Relaxed surfaces of Zn11S12Na2 (P-4m2)

Miller indices refer to the conventional cell with roughly a = 3.8 Å, c = 33.2 Å. A slab's termination, or an adsorbate's site, needn't be the most stable one. Unless it was free, the lattice is the bulk crystal's, which may come from another functional.

A (101) slab (6 Na, 36 S and 33 Zn atoms), relaxed in r2SCAN+rVV10 with the first 28 atoms held:
75
Lattice="3.8072 0 0 0 33.4726 0 0 0 25.9481" pbc="T T F"
Na 0 16.876 10.936
S 1.904 0.462 10.973
Zn 1.904 19.114 11.192
S 0 20.436 11.344
Zn 0 4.448 11.429
S 1.904 5.776 11.582
Zn 1.904 24.419 11.8
Zn 0 9.763 12.038
S 0 25.748 11.952
S 1.904 11.088 12.19
Zn 1.904 29.733 12.408
Na 1.904 14.648 12.597
S 0 31.062 12.56
S 1.904 17.473 12.921
Zn 1.904 1.574 13.016
S 0 2.903 13.169
Zn 0 21.545 13.387
S 1.904 22.874 13.539
Zn 1.904 6.888 13.625
S 0 8.217 13.777
Zn 0 26.86 13.995
S 1.904 28.188 14.147
Zn 1.904 12.193 14.232
S 0 13.618 14.395
Zn 0 32.174 14.604
Na 0 16.443 14.719
S 1.904 0.029 14.756
Zn 1.904 18.681 14.975
S 0 20.798 7.512
S 1.904 6.411 7.661
Zn 1.904 19.665 8.038
Zn 0 5.334 8.061
S 0 26.263 8.052
S 1.904 11.626 8.237
Zn 1.904 25.134 8.487
Na 1.904 15.134 8.628
Zn 0 10.525 8.686
S 0 31.601 8.654
Zn 1.904 30.455 9.085
S 0 3.366 9.234
S 1.904 17.776 9.238
Zn 0 21.922 9.508
Zn 1.904 2.222 9.669
Zn 1.904 7.334 9.822
S 1.904 23.269 9.768
S 0 8.656 9.983
Zn 0 27.248 10.14
Zn 1.904 12.615 10.375
S 0 14.04 10.428
S 1.904 28.597 10.367
Zn 0 32.531 10.764
S 0 20.005 15.121
Zn 0 3.921 15.346
S 1.904 5.307 15.294
Zn 1.904 23.954 15.634
S 0 25.294 15.712
Zn 0 9.303 15.923
S 1.904 10.663 16.015
Zn 1.904 29.279 16.266
S 0 30.599 16.304
Na 1.904 14.344 16.361
S 1.904 17.002 16.61
Zn 0 21.551 16.774
Zn 1.904 1.26 16.928
Zn 1.904 6.807 16.995
S 0 2.53 17.071
Zn 0 26.833 17.39
S 1.904 22.526 17.465
S 0 7.809 17.673
Zn 1.904 12.051 17.876
Zn 0 32.186 17.966
S 1.904 27.812 18.058
Na 0 16.333 18.298
S 0 13.172 18.379
S 1.904 33.126 18.631

A (001) slab (2 Na, 12 S and 11 Zn atoms), relaxed in r2SCAN+rVV10:
25
Lattice="3.8072 0 0 0 3.8072 0 0 0 46.0511" pbc="T T F"
Na 1.904 0 7.453
S 0 1.904 8.203
Zn 1.904 1.904 9.655
S 1.904 0 10.986
Zn 0 0 12.32
S 0 1.904 13.659
Zn 1.904 1.904 14.997
S 1.904 0 16.335
Zn 0 0 17.673
S 0 1.904 19.011
Zn 1.904 1.904 20.349
S 1.904 0 21.687
Zn 0 0 23.026
S 0 1.904 24.364
Zn 1.904 1.904 25.702
S 1.904 0 27.04
Zn 0 0 28.378
S 0 1.904 29.716
Zn 1.904 1.904 31.054
S 1.904 0 32.392
Zn 0 0 33.731
S 0 1.904 35.065
Zn 1.904 1.904 36.396
S 1.904 0 37.848
Na 0 1.904 38.598

A (100) slab (6 Na, 36 S and 33 Zn atoms), relaxed in r2SCAN+rVV10 with the first 25 atoms held:
75
Lattice="3.8072 0 0 0 33.2554 0 0 0 24.338" pbc="T T F"
Zn 1.904 2.674 11.217
S 0 4.011 11.217
Zn 1.904 8.023 11.217
S 0 9.36 11.217
Zn 1.904 13.362 11.217
S 0 14.797 11.217
Na 0 17.64 11.217
Zn 1.904 19.893 11.217
S 0 21.223 11.217
Zn 1.904 25.233 11.217
S 0 26.57 11.217
Zn 1.904 30.581 11.217
S 0 31.918 11.217
Zn 0 0 13.121
S 1.904 1.337 13.121
Zn 0 5.349 13.121
S 1.904 6.686 13.121
Zn 0 10.698 13.121
S 1.904 12.032 13.121
Na 1.904 15.616 13.121
S 1.904 18.459 13.121
Zn 0 22.557 13.121
S 1.904 23.895 13.121
Zn 0 27.907 13.121
S 1.904 29.244 13.121
S 0 14.761 7.143
S 0 4.086 7.285
S 0 9.439 7.284
S 0 21.241 7.327
S 0 26.667 7.278
S 0 31.997 7.284
Na 0 17.606 7.375
Zn 1.904 13.571 7.533
Zn 1.904 3.022 7.837
Zn 1.904 8.372 7.838
Zn 1.904 25.613 7.826
Zn 1.904 30.935 7.836
Zn 1.904 20.272 8.037
Zn 0 5.309 9.247
Zn 0 10.67 9.248
S 1.904 18.357 9.235
Zn 0 33.217 9.249
S 1.904 1.311 9.329
S 1.904 6.661 9.327
S 1.904 12.049 9.255
Na 1.904 15.623 9.345
Zn 0 22.551 9.289
S 1.904 23.883 9.301
Zn 0 27.876 9.26
S 1.904 29.222 9.326
S 0 3.984 15.006
S 0 9.34 15.009
S 0 21.2 14.98
S 0 26.538 14.995
S 0 31.889 15.004
Zn 1.904 2.635 15.095
Zn 1.904 7.992 15.095
Zn 1.904 13.341 15.141
Na 0 17.599 15.089
Zn 1.904 25.178 15.116
Zn 1.904 30.536 15.1
S 0 14.72 15.168
Zn 1.904 19.823 15.221
Zn 0 0.342 16.5
Zn 0 5.697 16.5
Zn 0 11.032 16.532
Zn 0 22.88 16.488
Zn 0 28.238 16.497
S 1.904 18.311 16.821
S 1.904 6.759 17.049
S 1.904 29.308 17.049
S 1.904 1.407 17.051
S 1.904 12.067 17.107
Na 1.904 15.719 17.131
S 1.904 23.963 17.056

A (201) slab (12 Na, 72 S and 66 Zn atoms), relaxed in r2SCAN+rVV10 with the first 56 atoms held:
150
Lattice="3.8072 0 0 0 66.6197 0 0 0 26.1409" pbc="T T F"
Na 1.904 48.574 10.967
Na 0 17.285 11.082
S 1.904 51.412 11.129
Zn 1.904 19.534 11.211
S 0 20.862 11.287
Zn 0 55.504 11.363
S 1.904 56.84 11.44
Zn 1.904 24.865 11.516
S 0 26.2 11.593
Zn 0 60.845 11.669
S 1.904 62.18 11.745
Zn 1.904 30.205 11.822
S 0 31.54 11.898
Zn 0 66.185 11.975
S 1.904 0.9 12.051
Zn 1.904 35.545 12.127
S 0 36.88 12.204
Zn 0 4.905 12.28
S 1.904 6.24 12.357
Zn 1.904 40.884 12.433
S 0 42.22 12.51
Zn 0 10.246 12.586
S 1.904 11.577 12.662
Zn 1.904 46.215 12.738
S 0 47.647 12.82
Na 1.904 15.155 12.867
S 1.904 17.993 13.029
Na 0 50.486 12.983
Zn 1.904 52.735 13.111
S 0 54.063 13.187
Zn 0 22.085 13.264
S 1.904 23.421 13.34
Zn 1.904 58.066 13.417
S 0 59.401 13.493
Zn 0 27.426 13.569
S 1.904 28.761 13.646
Zn 1.904 63.406 13.722
S 0 64.741 13.799
Zn 0 32.766 13.875
Zn 1.904 2.126 14.028
S 1.904 34.101 13.952
S 0 3.461 14.104
Zn 0 38.106 14.181
Zn 1.904 7.466 14.334
S 1.904 39.441 14.257
S 0 8.801 14.41
Zn 0 43.447 14.486
Zn 1.904 12.797 14.639
S 1.904 44.778 14.563
S 0 14.229 14.721
Na 1.904 48.356 14.767
Na 0 17.067 14.883
S 1.904 51.194 14.93
Zn 1.904 19.317 15.012
S 0 20.645 15.088
Zn 0 55.286 15.164
S 0 21.007 7.442
S 1.904 57.244 7.492
S 0 26.494 7.674
S 1.904 62.496 7.82
Zn 1.904 19.905 8.031
S 0 31.836 7.977
Zn 0 56.196 7.978
S 1.904 1.202 8.129
Zn 1.904 25.394 8.17
S 0 37.176 8.282
Zn 0 61.412 8.306
S 1.904 6.541 8.437
Zn 1.904 30.74 8.468
Zn 0 0.111 8.618
S 0 42.517 8.581
S 1.904 11.879 8.696
S 0 47.799 8.741
Zn 1.904 36.081 8.773
Zn 0 5.447 8.927
Na 1.904 15.407 8.875
Zn 1.904 41.42 9.074
Zn 1.904 46.592 9.076
Na 0 50.58 9.078
Zn 0 10.791 9.207
S 1.904 18.087 9.338
S 0 54.302 9.271
Zn 0 22.243 9.368
S 1.904 23.602 9.555
Zn 1.904 58.288 9.592
Zn 0 27.603 9.695
Zn 1.904 53.141 9.745
S 0 59.611 9.696
S 1.904 28.951 9.863
Zn 1.904 63.595 9.864
Zn 0 32.945 10.003
S 0 64.935 10.009
Zn 1.904 2.309 10.16
S 1.904 34.29 10.166
S 0 3.652 10.317
Zn 0 38.285 10.309
Zn 1.904 7.654 10.464
S 1.904 39.632 10.468
S 0 9.007 10.61
Zn 0 43.625 10.617
S 0 14.428 10.746
S 1.904 44.996 10.713
Zn 1.904 12.997 10.756
S 1.904 56.627 15.17
Zn 1.904 24.611 15.368
S 0 25.963 15.378
S 1.904 61.929 15.519
Zn 0 60.565 15.557
Zn 1.904 29.944 15.686
S 0 31.298 15.681
S 1.904 0.655 15.831
Zn 0 65.92 15.848
Zn 1.904 35.285 15.994
S 0 36.637 15.985
S 1.904 5.996 16.137
Zn 0 4.646 16.151
Zn 1.904 40.633 16.302
S 0 41.981 16.292
Zn 0 10.021 16.463
S 1.904 11.378 16.515
Na 1.904 15.071 16.628
Zn 0 22.281 16.648
S 1.904 17.736 16.744
Zn 1.904 46.006 16.664
S 0 47.401 16.767
Na 0 50.543 16.753
Zn 1.904 58.182 16.818
Zn 0 27.585 16.964
S 0 54.06 17.059
Zn 1.904 63.545 17.113
S 1.904 23.299 17.282
Zn 0 32.92 17.269
Zn 1.904 52.813 17.286
Zn 1.904 2.276 17.421
S 0 59.229 17.424
S 1.904 28.615 17.577
Zn 0 38.262 17.573
Zn 1.904 7.626 17.723
S 0 64.58 17.724
S 1.904 33.95 17.88
Zn 0 43.597 17.896
S 0 3.306 18.031
S 1.904 39.289 18.184
S 0 8.65 18.334
Zn 1.904 12.878 18.284
Na 0 17.141 18.461
S 1.904 44.596 18.529
S 0 14.02 18.732
Na 1.904 48.383 18.683
S 1.904 51.024 18.652

A (201) slab (12 Na, 72 S and 66 Zn atoms), relaxed in r2SCAN+rVV10 with the first 56 atoms held:
150
Lattice="3.8072 0 0 0 66.6197 0 0 0 26.1072" pbc="T T F"
Zn 1.904 13.014 10.967
S 0 14.446 11.048
Na 1.904 48.574 11.095
Na 0 17.285 11.211
Zn 1.904 19.534 11.34
S 1.904 51.412 11.258
S 0 20.862 11.416
Zn 0 55.504 11.492
Zn 1.904 24.865 11.645
S 1.904 56.84 11.568
S 0 26.2 11.721
Zn 0 60.845 11.798
S 1.904 62.18 11.874
Zn 1.904 30.205 11.951
S 0 31.54 12.027
Zn 0 66.185 12.103
S 1.904 0.9 12.18
Zn 1.904 35.545 12.256
S 0 36.88 12.333
Zn 0 4.905 12.409
S 1.904 6.24 12.485
Zn 1.904 40.884 12.562
S 0 42.22 12.638
Zn 0 10.246 12.715
S 1.904 11.577 12.791
Zn 1.904 46.215 12.867
S 0 47.647 12.949
Na 1.904 15.155 12.996
Na 0 50.486 13.111
S 1.904 17.993 13.158
Zn 1.904 52.735 13.24
S 0 54.063 13.316
Zn 0 22.085 13.392
S 1.904 23.421 13.469
Zn 1.904 58.066 13.545
S 0 59.401 13.622
Zn 0 27.426 13.698
S 1.904 28.761 13.775
Zn 1.904 63.406 13.851
S 0 64.741 13.927
Zn 0 32.766 14.004
S 1.904 34.101 14.08
Zn 1.904 2.126 14.157
S 0 3.461 14.233
Zn 0 38.106 14.31
S 1.904 39.441 14.386
Zn 1.904 7.466 14.462
S 0 8.801 14.539
Zn 0 43.447 14.615
S 1.904 44.778 14.691
Zn 1.904 12.797 14.767
S 0 14.229 14.849
Na 1.904 48.356 14.896
Na 0 17.067 15.012
Zn 1.904 19.317 15.141
S 1.904 51.194 15.059
S 1.904 51.901 7.345
Na 0 18.008 7.372
S 0 21.109 7.562
Na 0 50.103 7.672
S 1.904 57.073 7.661
S 0 26.537 7.791
S 1.904 62.461 7.956
S 0 31.847 8.105
Zn 0 55.951 8.172
S 1.904 1.19 8.258
Zn 1.904 20.159 8.322
Zn 1.904 25.454 8.275
S 0 37.18 8.413
Zn 0 61.362 8.45
S 1.904 6.536 8.563
Zn 1.904 30.754 8.593
Zn 0 0.097 8.75
S 0 42.514 8.713
S 0 47.532 8.782
S 1.904 11.976 8.853
Zn 1.904 36.086 8.901
Na 1.904 14.938 8.956
Zn 0 5.439 9.057
Zn 1.904 41.426 9.201
Zn 1.904 46.445 9.159
S 1.904 18.127 9.314
Zn 0 10.847 9.377
Zn 1.904 52.804 9.379
Zn 0 22.321 9.594
S 0 54.214 9.608
Zn 1.904 58.222 9.637
S 1.904 23.644 9.651
Zn 0 27.618 9.847
S 0 59.576 9.847
S 1.904 28.96 9.985
Zn 1.904 63.583 9.97
Zn 0 32.948 10.136
S 0 64.925 10.144
Zn 1.904 2.304 10.283
S 1.904 34.294 10.295
S 0 3.647 10.444
Zn 0 38.291 10.437
Zn 1.904 7.649 10.592
S 1.904 39.634 10.603
S 0 9.026 10.706
Zn 0 43.627 10.742
S 1.904 44.942 10.914
S 0 20.673 15.151
Zn 0 55.301 15.288
S 1.904 56.616 15.393
Zn 1.904 24.581 15.534
S 0 25.952 15.49
Zn 0 60.602 15.646
S 1.904 61.942 15.663
Zn 1.904 29.933 15.825
S 0 31.296 15.806
S 1.904 0.656 15.962
Zn 0 65.932 15.968
Zn 1.904 35.274 16.124
S 0 36.637 16.116
Zn 0 4.656 16.281
S 1.904 5.99 16.26
Zn 1.904 40.609 16.426
S 0 41.986 16.436
Zn 1.904 53.028 16.393
S 1.904 11.27 16.537
Zn 0 9.983 16.61
Zn 1.904 45.999 16.688
Zn 0 22.218 16.798
S 1.904 17.929 16.861
Na 0 50.543 16.909
S 0 47.448 16.97
Zn 1.904 58.268 16.96
Zn 0 27.56 17.089
S 0 53.879 17.216
Zn 1.904 63.572 17.248
S 1.904 23.272 17.411
Zn 0 32.91 17.399
Zn 1.904 2.285 17.551
S 0 59.282 17.565
S 1.904 28.601 17.701
Zn 0 38.25 17.706
Na 1.904 15.462 17.815
Zn 1.904 7.612 17.868
S 0 64.594 17.859
S 1.904 33.948 18.01
Zn 0 43.595 18.015
S 0 3.305 18.161
S 1.904 39.291 18.318
Zn 1.904 12.669 18.358
S 0 8.613 18.483
S 1.904 44.637 18.639
S 0 13.651 19.003
Na 1.904 47.469 19.149

A (102) slab (6 Na, 36 S and 33 Zn atoms), relaxed in r2SCAN+rVV10 with the first 27 atoms held:
75
Lattice="3.8072 0 0 0 34.116 0 0 0 25.6472" pbc="T T F"
Na 0 16.77 10.815
Zn 0 9.579 11.121
Zn 1.904 1.332 11.186
Zn 1.904 18.966 11.318
Zn 0 27.203 11.251
S 1.904 10.879 11.419
S 0 2.636 11.484
S 1.904 28.506 11.549
S 0 20.263 11.615
Na 1.904 14.372 12.219
Zn 1.904 6.546 12.38
Zn 0 32.417 12.445
Zn 1.904 24.171 12.51
S 0 7.85 12.678
S 1.904 33.72 12.743
S 0 25.475 12.808
S 1.904 17.143 12.853
Zn 0 3.514 13.638
Zn 1.904 11.751 13.571
Zn 1.904 29.385 13.703
Zn 0 21.138 13.768
S 1.904 4.818 13.937
S 0 13.149 13.891
S 0 30.688 14.002
S 1.904 22.443 14.067
Na 0 15.92 14.526
Zn 0 8.729 14.832
S 1.904 11.899 7.512
S 0 3.659 7.631
S 1.904 29.502 7.687
Zn 0 10.806 7.839
S 0 21.033 7.792
Zn 1.904 2.531 7.924
Zn 0 28.37 7.99
Zn 1.904 19.838 8.203
Na 1.904 15.323 8.324
S 0 8.727 8.809
S 1.904 0.457 8.872
S 0 26.309 8.957
Zn 1.904 7.553 9.132
S 1.904 17.847 9.202
Zn 0 33.396 9.207
Zn 1.904 25.113 9.282
Zn 1.904 12.607 9.802
Zn 0 4.301 9.891
Zn 0 21.852 9.932
Zn 1.904 30.153 9.939
S 0 13.991 9.959
S 1.904 5.626 10.194
S 1.904 23.195 10.335
S 0 31.472 10.261
Zn 1.904 0.408 15.076
S 0 1.758 15.114
S 1.904 10.051 15.104
Zn 1.904 18.08 15.093
Zn 0 26.272 15.115
S 1.904 27.616 15.165
S 0 19.379 15.29
Na 1.904 13.6 15.969
Zn 1.904 5.878 16.265
Zn 0 31.653 16.349
S 0 7.132 16.416
Zn 1.904 23.432 16.362
S 1.904 16.205 16.466
S 0 24.659 16.642
S 1.904 32.895 16.574
Zn 0 3.172 16.933
Zn 1.904 28.973 17.018
Zn 0 20.8 17.093
Zn 1.904 11.135 17.166
S 1.904 4.051 17.697
S 0 12.19 17.79
S 0 29.835 17.794
S 1.904 21.631 17.883
Na 0 15.443 18.11

A (203) slab (12 Na, 72 S and 66 Zn atoms), relaxed in r2SCAN+rVV10 with the first 57 atoms held:
150
Lattice="3.8072 0 0 0 67.4844 0 0 0 25.9669" pbc="T T F"
S 1.904 39.365 10.936
Na 0 50.483 10.914
S 1.904 62.242 11.002
S 1.904 17.548 11.052
Zn 1.904 6.941 11.162
Zn 1.904 29.818 11.228
Zn 1.904 52.704 11.295
S 0 8.259 11.389
S 0 31.136 11.454
S 0 54.015 11.52
Zn 0 43.319 11.615
Zn 0 21.587 11.746
Zn 0 66.196 11.681
S 1.904 44.634 11.841
S 1.904 0.029 11.907
S 1.904 22.906 11.972
Zn 1.904 12.203 12.066
Zn 1.904 35.089 12.133
Zn 1.904 57.966 12.199
S 0 13.617 12.309
S 0 36.407 12.359
Na 1.904 48.166 12.447
S 0 59.284 12.425
Zn 0 3.983 12.586
Zn 0 26.86 12.651
S 1.904 5.301 12.812
Na 0 16.419 12.79
S 1.904 28.178 12.878
S 1.904 50.968 12.929
Zn 1.904 40.361 13.038
Zn 1.904 63.238 13.104
Zn 1.904 18.64 13.171
S 0 41.679 13.265
S 0 64.556 13.33
S 0 19.951 13.396
Zn 0 9.255 13.491
Zn 0 32.131 13.557
Zn 0 55.007 13.622
S 1.904 10.57 13.717
S 1.904 33.449 13.783
S 1.904 56.326 13.849
Zn 1.904 45.623 13.942
Zn 1.904 1.025 14.009
Zn 1.904 23.902 14.075
S 0 2.343 14.236
S 0 47.037 14.185
Na 1.904 14.102 14.323
S 0 25.22 14.301
Zn 0 37.403 14.462
Zn 0 60.28 14.528
S 1.904 38.721 14.688
Na 0 49.839 14.666
S 1.904 16.904 14.805
S 1.904 61.598 14.754
Zn 1.904 6.296 14.915
Zn 1.904 29.173 14.98
Zn 1.904 52.06 15.047
S 0 9.084 7.507
S 0 31.96 7.575
S 0 54.585 7.71
Zn 1.904 7.993 7.856
Zn 1.904 30.867 7.923
S 1.904 45.466 7.889
S 1.904 0.873 7.994
S 1.904 23.748 8.061
Zn 1.904 53.429 8.174
S 0 14.259 8.278
Zn 0 44.385 8.268
Zn 0 67.241 8.34
Zn 0 22.637 8.435
Zn 1.904 13.047 8.483
S 0 37.181 8.488
Na 1.904 48.906 8.504
S 0 60.038 8.555
S 1.904 5.955 8.91
Zn 1.904 36.034 8.852
Zn 1.904 58.87 8.929
Na 0 16.983 8.955
S 1.904 28.83 8.977
Zn 0 4.798 9.287
S 0 42.365 9.349
S 1.904 51.47 9.26
Zn 0 27.671 9.352
S 0 65.231 9.408
S 0 20.623 9.508
Zn 0 9.916 9.72
Zn 1.904 41.207 9.742
Zn 0 32.781 9.784
Zn 0 55.599 9.772
Zn 1.904 64.068 9.799
S 1.904 11.24 9.903
Zn 1.904 19.438 9.91
S 1.904 34.087 10.013
Zn 1.904 46.278 10.137
S 1.904 56.935 10.089
Zn 1.904 1.6 10.223
S 0 47.672 10.23
Zn 1.904 24.476 10.289
S 0 2.94 10.465
S 0 25.817 10.532
Na 1.904 14.785 10.647
Zn 0 37.99 10.667
Zn 0 60.853 10.715
S 0 7.627 15.067
S 0 30.499 15.126
S 0 53.365 15.257
Zn 0 42.618 15.52
S 1.904 22.218 15.645
S 1.904 43.996 15.598
Zn 0 65.491 15.588
S 1.904 66.845 15.585
Zn 0 20.863 15.677
Zn 1.904 11.535 15.962
Zn 1.904 34.404 15.994
Zn 1.904 57.31 16.021
S 0 35.725 16.061
S 0 58.614 16.139
S 0 12.908 16.188
Na 1.904 47.642 16.21
Zn 0 3.531 16.487
Na 0 16.044 16.549
S 1.904 4.799 16.583
Zn 0 26.407 16.551
S 1.904 27.674 16.648
S 1.904 50.282 16.576
Zn 0 8.983 16.895
Zn 0 31.87 16.943
Zn 1.904 39.834 16.942
Zn 0 54.824 17
Zn 1.904 62.716 16.999
S 0 41.088 17.132
S 0 63.96 17.194
Zn 1.904 0.874 17.317
S 0 19.42 17.379
Zn 1.904 23.737 17.377
Zn 1.904 18.184 17.494
Zn 1.904 45.254 17.549
S 1.904 9.917 17.632
S 1.904 32.822 17.661
S 1.904 55.744 17.741
Zn 0 37.218 17.815
Zn 0 60.114 17.888
S 0 1.798 18.031
S 0 24.663 18.086
S 0 46.355 18.114
Na 1.904 13.586 18.248
Na 0 49.521 18.239
S 1.904 16.202 18.52
S 1.904 38.118 18.529
S 1.904 61.005 18.604
